Relaxed structures from a DFT study of CH3CCHCCH adsorbed on Al/Co-terminated CoAl(110)

They can include metastable forms and reference structures, such as a clean host or a free molecule. Learned potentials proposed many of the starting structures, and made any amorphous part.

A slab (Al32C5Co32H5), relaxed in rev-vdW-DF2 with the first 32 atoms held:
74
Lattice="9.8332 0 0 -3.2777 9.2708 0 0 0 22.5" pbc="T T F"
Al 0 0 6
Co 2.458 0 6
Al 4.917 0 6
Co 7.375 0 6
Co -0.819 2.318 6
Al 1.639 2.318 6
Co 4.097 2.318 6
Al 6.555 2.318 6
Al -1.639 4.635 6
Co 0.819 4.635 6
Al 3.278 4.635 6
Co 5.736 4.635 6
Co -2.458 6.953 6
Al 0 6.953 6
Co 2.458 6.953 6
Al 4.917 6.953 6
Co 0.819 1.159 8.007
Al 3.278 1.159 8.007
Co 5.736 1.159 8.007
Al 8.194 1.159 8.007
Al 0 3.477 8.007
Co 2.458 3.477 8.007
Al 4.917 3.477 8.007
Co 7.375 3.477 8.007
Co -0.819 5.794 8.007
Al 1.639 5.794 8.007
Co 4.097 5.794 8.007
Al 6.555 5.794 8.007
Al -1.639 8.112 8.007
Co 0.819 8.112 8.007
Al 3.278 8.112 8.007
Co 5.736 8.112 8.007
Al 0.005 0.01 9.989
Co 2.46 0.012 10.001
Al 4.93 0.008 9.983
Co -0.817 2.313 10.017
Co 4.082 2.32 9.998
Al 6.541 2.324 10.014
Al -1.641 4.642 10.027
Co 0.795 4.631 10.026
Al 3.273 4.628 10.014
Co 5.733 4.64 9.996
Al 0.022 6.933 10.022
Co 2.471 6.946 9.99
Al 4.914 6.948 10.024
Co 7.365 6.955 10.006
Co 4.114 9.264 10.01
Al 1.63 2.309 10.06
Co 5.706 1.128 11.928
Co 7.372 3.495 11.932
Co 4.1 5.759 11.95
Co 0.933 8.157 11.904
Co 2.47 3.493 11.967
Al -1.444 8.051 11.962
Co 5.79 8.181 11.975
Co 0.76 0.991 12.082
Al 3.271 1.171 12.142
Al 8.1 1.217 12.097
Al 0.011 3.425 12.123
Al 4.929 3.45 12.143
Co -0.833 5.791 12.089
Al 1.655 5.805 12.101
Al 6.548 5.808 12.116
Al 3.33 8.102 12.128
C -2.839 8.486 13.432
C 9.39 0.272 13.515
C -1.345 6.523 13.855
C -2.069 7.624 14.301
H 8.894 0.599 14.441
H 0.446 5.756 14.834
H -0.948 4.68 14.924
C -0.649 5.738 14.953
H -2.01 7.91 15.361
H -0.892 6.143 15.951

A slab (Al32C5Co32H5), relaxed in rev-vdW-DF2 with the first 32 atoms held:
74
Lattice="9.8332 0 0 -3.2777 9.2708 0 0 0 22.5" pbc="T T F"
Al 0 0 6
Co 2.458 0 6
Al 4.917 0 6
Co 7.375 0 6
Co -0.819 2.318 6
Al 1.639 2.318 6
Co 4.097 2.318 6
Al 6.555 2.318 6
Al -1.639 4.635 6
Co 0.819 4.635 6
Al 3.278 4.635 6
Co 5.736 4.635 6
Co -2.458 6.953 6
Al 0 6.953 6
Co 2.458 6.953 6
Al 4.917 6.953 6
Co 0.819 1.159 8.007
Al 3.278 1.159 8.007
Co 5.736 1.159 8.007
Al 8.194 1.159 8.007
Al 0 3.477 8.007
Co 2.458 3.477 8.007
Al 4.917 3.477 8.007
Co 7.375 3.477 8.007
Co -0.819 5.794 8.007
Al 1.639 5.794 8.007
Co 4.097 5.794 8.007
Al 6.555 5.794 8.007
Al -1.639 8.112 8.007
Co 0.819 8.112 8.007
Al 3.278 8.112 8.007
Co 5.736 8.112 8.007
Co 2.428 0.022 10.025
Co -0.803 2.307 10.011
Al 1.642 2.325 10.04
Co 4.089 2.321 9.994
Al 6.543 2.326 10.025
Al -1.636 4.636 10.005
Co 0.825 4.636 9.994
Al 3.285 4.642 10.006
Co 5.752 4.631 10.011
Al 0.014 6.957 10.008
Co 2.469 6.954 10.006
Al 4.917 6.952 10.046
Co 7.362 6.962 10.002
Al 1.626 9.265 9.987
Co 4.094 9.251 9.99
Al 6.544 9.263 10.028
Co 5.656 1.101 11.907
Co 2.495 3.526 11.941
Co -0.819 5.803 11.911
Co 0.85 8.146 11.935
Al 8.037 1.13 11.988
Co 7.394 3.524 11.997
Co 4.085 5.766 11.956
Co 0.764 1.145 12.065
Al 3.26 1.177 12.132
Al 0.043 3.543 12.074
Al 4.932 3.457 12.124
Al 6.536 5.812 12.09
Al -1.554 8.068 12.056
Co 5.815 8.188 12.115
Al 1.63 5.83 12.159
Al 3.304 8.09 12.168
C -0.398 1.839 13.408
C 8.342 2.702 13.486
C 6.65 8.73 13.769
C 0.308 0.828 14.128
H 7.885 2.851 14.477
H -2.392 6.782 14.469
C -2.68 7.775 14.844
H 0.956 1.088 14.978
H -1.833 8.189 15.42
H 6.314 7.621 15.546

A slab (Al32C5Co32H5), relaxed in rev-vdW-DF2 with the first 32 atoms held:
74
Lattice="9.8332 0 0 -3.2777 9.2708 0 0 0 22.5" pbc="T T F"
Al 0 0 6
Co 2.458 0 6
Al 4.917 0 6
Co 7.375 0 6
Co -0.819 2.318 6
Al 1.639 2.318 6
Co 4.097 2.318 6
Al 6.555 2.318 6
Al -1.639 4.635 6
Co 0.819 4.635 6
Al 3.278 4.635 6
Co 5.736 4.635 6
Co -2.458 6.953 6
Al 0 6.953 6
Co 2.458 6.953 6
Al 4.917 6.953 6
Co 0.819 1.159 8.007
Al 3.278 1.159 8.007
Co 5.736 1.159 8.007
Al 8.194 1.159 8.007
Al 0 3.477 8.007
Co 2.458 3.477 8.007
Al 4.917 3.477 8.007
Co 7.375 3.477 8.007
Co -0.819 5.794 8.007
Al 1.639 5.794 8.007
Co 4.097 5.794 8.007
Al 6.555 5.794 8.007
Al -1.639 8.112 8.007
Co 0.819 8.112 8.007
Al 3.278 8.112 8.007
Co 5.736 8.112 8.007
Co 2.465 0.009 10.005
Al 1.631 2.329 10.007
Co 4.104 2.301 10.029
Al 6.57 2.325 10.027
Co 8.999 2.338 10.009
Co 0.81 4.647 10.003
Al 3.272 4.63 10.001
Co 5.741 4.613 10.009
Al 8.193 4.635 10.047
Co -2.444 6.95 9.992
Al 4.926 6.945 10.005
Al 0.006 6.971 10.041
Co 2.443 6.954 10.004
Al -3.276 9.27 10.002
Al 1.629 9.258 9.99
Co 4.098 9.267 9.99
Co 5.856 1.04 11.913
Co 0.813 1.152 11.912
Co 2.459 3.49 11.927
Co 4.108 5.752 11.912
Co 5.783 8.096 11.933
Co -0.797 5.817 11.958
Co 0.901 8.227 12.05
Al 8.255 1.128 12.137
Co 7.349 3.408 12.101
Al 0.003 3.469 12.131
Al 1.65 5.808 12.134
Al 6.555 5.786 12.071
Al 3.383 8.03 12.08
Al -1.618 8.125 12.123
Al 3.185 1.195 12.158
Al 4.901 3.454 12.177
C 4.661 0.281 13.48
C 5.144 1.576 13.55
C 6.651 3.45 13.908
C 5.638 2.602 14.393
H 1.485 8.883 14.352
H 6.814 5.459 14.727
C 7.188 4.435 14.925
H -1.549 4.502 14.874
H 5.245 2.718 15.414
H 6.89 4.17 15.954
